FrLaS2 (P63/mmc)

FrLaS2 was modelled from FrLuSe2 (P63/mmc; itself a constructed crystal) by replacing Se by S, then replacing Lu by La.

The geometry is from r2SCAN (our DFT code, 500 eV cutoff) under symmetry constraints. Single-point runs followed with the hybrid HSE06 (VASP) and PBEsol+SOC (VASP). Values from PBEsol (our DFT code) follow a separate relaxation.

Computing times, on virtual CPUs of a shared AMD EPYC server
Method | k-points | One run
r2SCAN (our DFT code) | 8×8×2 | 39 s on 1 CPU
PBEsol (our DFT code) | 8×8×2 | 25 s on 1 CPU
PBEsol+SOC (VASP) | 8×8×2 | not given
LAK (VASP) | 8×8×2 | not given
SCAN+rVV10 (VASP) | 8×8×2 | not given
HSE06 (VASP) | 5×5×1 | not given
HSEsol (VASP) | 5×5×1 | not given
HSE06+BSE (VASP) | 8×8×2 | not given
One run is the wall time to compute the 8-atom cell from scratch, at fixed geometry with those k-points, plus any analysis of its bands, orbitals and charges, which differs between methods. The time of a method with +BSE in its name includes its semilocal bands and screening, but not the run whose gap it borrows.

The formation energy's elemental references include the S8 molecule.

{"space_group": "P63/mmc (No. 194)", "abc_angstrom": [4.348, 4.348, 16.46], "angles": [90, 90, 120], "sites": [["S", "4f", 0.6667, 0.3333, 0.0918], ["La", "2a", 0, 0, 0], ["Fr", "2c", 0.3333, 0.6667, 0.25]]}

Fr has 6 S at 3.62 Å; La has 6 S at 2.93 Å.

Property | Method and value
Band gap (eV) | r2SCAN gives 2.88, HSE06 gives 3.38, PBEsol gives 2.35, PBEsol+SOC gives 2.34
Formation energy (eV/atom) | r2SCAN gives −2.154, PBEsol gives −1.868
Volume per atom (Å³) | r2SCAN gives 33.68, PBEsol gives 32.18
Mean static permittivity | r2SCAN gives 12.5, PBEsol gives 13.3
Bulk modulus (GPa) | PBEsol gives 40
Harmonic-mean electron mass (m_e) | r2SCAN gives 0.598, PBEsol gives 0.567
Harmonic-mean hole mass (m_e) | PBEsol gives 0.86

In r2SCAN the gap is indirect; the valence edge is mainly S p; the conduction edge is mainly La d. LAK in the program VASP disagrees on the harmonic-mean hole mass, giving 1.08 m_e.

At 0 K, r2SCAN finds no imaginary vibration at the zone centre.